Relaxed crystal structures

PbHfF6 (Fm-3m), relaxed in r2SCAN:
{"group": "Fm-3m", "cell": {"a": 8.919}, "sites": [["Pb", "4a", 0, 0, 0], ["Hf", "4b", 0.5, 0.5, 0.5], ["F", "24e", 0.2754, 0, 0]]}

CdHfF6 (R-3), relaxed in r2SCAN:
{"group": "R-3", "cell": {"a": 5.676, "c": 14.714}, "sites": [["Hf", "3a", 0, 0, 0], ["Cd", "3b", 0, 0, 0.5], ["F", "18f", 0.2491, -0.0659, 0.0787]]}

LuAlF6 (P312), relaxed in r2SCAN:
{"group": "P312", "cell": {"a": 4.966, "c": 4.697}, "sites": [["Al", "1a", 0, 0, 0], ["Lu", "1d", "1/3", "2/3", 0.5], ["F", "6l", 0.2883, -0.0126, 0.2263]]}

Lu(BF4)F2 (I-4), relaxed in r2SCAN:
{"group": "I-4", "cell": {"a": 4.242, "c": 11.439}, "sites": [["Lu", "2a", 0, 0, 0], ["B", "2c", 0, 0.5, 0.25], ["F", "4f", 0, 0.5, 0.9692], ["F", "8g", 0.1249, 0.2641, 0.1786]]}

HgHfF6 (I4/m), relaxed in r2SCAN:
{"group": "I4/m", "cell": {"a": 5.948, "c": 8.587}, "sites": [["Hf", "2a", 0, 0, 0], ["Hg", "2b", 0, 0, 0.5], ["F", "4e", 0, 0, 0.2328], ["F", "8h", 0.2833, 0.1816, 0]]}
